Relaxed structures from a DFT study of these cases:
- (dimethylamino)dimethyl(octyl)silane adsorbed on bare W(110)
- the reaction SiMe2(nOct)(NMe2) → C12H28NSi* + H* (by C-H scission; SiMe2(nOct)(NMe2) = (dimethylamino)dimethyl(octyl)silane) on bare W(110)
- the reaction SiMe2(nOct)(NMe2) → SiC11H26N* + CH3* (SiMe2(nOct)(NMe2) = (dimethylamino)dimethyl(octyl)silane) on bare W(110)
- the reaction SiMe2(nOct)(NMe2) → SiMe2(nOct)* + NMe2* (SiMe2(nOct)(NMe2) = (dimethylamino)dimethyl(octyl)silane) on bare W(110)

They can include metastable forms and reference structures, such as a clean host or a free molecule. Learned potentials proposed many of the starting structures, and made any amorphous part.

A slab (C12H29NSiW84), relaxed in r2SCAN+rVV10 with the first 42 atoms held:
127
Lattice="12.9382 0 0 -5.9863 11.47 0 0 0 30" pbc="T T F"
W 3.862 0.273 6
W 11.586 0.819 6
W 6.373 1.366 6
W 1.159 1.912 6
W 8.883 2.458 6
W 3.669 3.004 6
W -1.545 3.55 6
W 6.18 4.096 6
W 0.966 4.643 6
W 8.69 5.189 6
W 3.476 5.735 6
W -1.738 6.281 6
W 5.986 6.827 6
W 0.772 7.374 6
W 8.497 7.92 6
W 3.283 8.466 6
W -1.931 9.012 6
W 5.793 9.558 6
W 0.579 10.104 6
W -4.635 10.651 6
W 3.09 11.197 6
W 0 0 8.235
W 7.724 0.546 8.235
W 2.51 1.092 8.235
W 10.235 1.639 8.235
W 5.021 2.185 8.235
W -0.193 2.731 8.235
W 7.531 3.277 8.235
W 2.317 3.823 8.235
W 10.042 4.37 8.235
W 4.828 4.916 8.235
W -0.386 5.462 8.235
W 7.338 6.008 8.235
W 2.124 6.554 8.235
W -3.09 7.1 8.235
W 4.635 7.647 8.235
W -0.579 8.193 8.235
W 7.145 8.739 8.235
W 1.931 9.285 8.235
W -3.283 9.832 8.235
W 4.442 10.378 8.235
W -0.772 10.924 8.235
W 3.866 0.276 10.47
W 11.579 0.81 10.489
W 6.371 1.377 10.466
W 1.154 1.9 10.486
W 8.883 2.457 10.479
W 3.668 3.007 10.473
W -1.541 3.557 10.474
W 6.18 4.097 10.473
W 0.968 4.642 10.475
W 8.689 5.189 10.475
W 3.477 5.735 10.476
W -1.742 6.283 10.479
W 5.985 6.835 10.48
W 0.774 7.37 10.475
W 8.495 7.919 10.473
W 3.294 8.479 10.495
W -1.933 9.012 10.469
W 5.805 9.575 10.498
W 0.583 10.107 10.478
W -4.641 10.647 10.482
W 3.081 11.198 10.473
W 2.541 1.111 12.615
W 10.263 1.692 12.624
W 5.04 2.184 12.636
W -0.188 2.771 12.632
W 7.546 3.252 12.639
W 2.317 3.827 12.646
W 10.054 4.381 12.639
W 4.822 4.906 12.633
W 7.343 5.983 12.624
W 2.12 6.554 12.642
W -3.081 7.093 12.626
W 4.62 7.632 12.639
W -0.581 8.191 12.64
W -3.264 9.829 12.607
W -0.781 10.919 12.617
W 7.756 0.545 12.653
W -0.381 5.476 12.652
W 7.169 8.733 12.69
W 1.904 9.26 12.653
W 0.019 0.034 12.784
W 4.453 10.399 12.766
C 2.526 10.564 14.342
H 7.629 8.061 14.64
H 8.059 0.052 14.722
H 3.586 10.63 14.699
Si 5.981 10.136 14.906
N 0.214 0.1 15.032
H 7.216 5.873 15.036
H 2.059 9.763 14.95
H -3.993 10.427 15.215
H 5.122 7.364 15.26
H 2.2 0.709 15.406
H 11.582 1.489 15.36
H 0.28 2.172 15.414
H 4.921 2.351 15.416
H 5.005 4.897 15.351
C 6.939 8.551 15.388
H 7.09 3.44 15.603
C -4.451 11.329 15.624
H -1.226 11.302 15.583
C -0.334 1.302 15.688
C 6.013 7.448 15.909
C 6.674 6.082 15.986
H 6.918 0.981 16.128
C 5.69 4.949 16.218
H 7.667 8.842 16.156
C 5.382 2.432 16.418
C 6.358 3.599 16.412
C 4.964 10.35 16.505
H 4.224 9.553 16.603
H 4.439 11.303 16.564
C -0.871 11.383 16.618
H 7.461 6.083 16.749
H -4.528 11.231 16.716
C 6.041 1.109 16.774
H -0.315 1.189 16.779
H 5.63 7.718 16.898
H -0.375 10.444 16.873
H 4.549 2.635 17.104
H 5.048 5.179 17.078
H 4.233 0.011 17.258
H 6.937 3.607 17.344
H 5.649 10.281 17.357
H 6.425 1.16 17.799
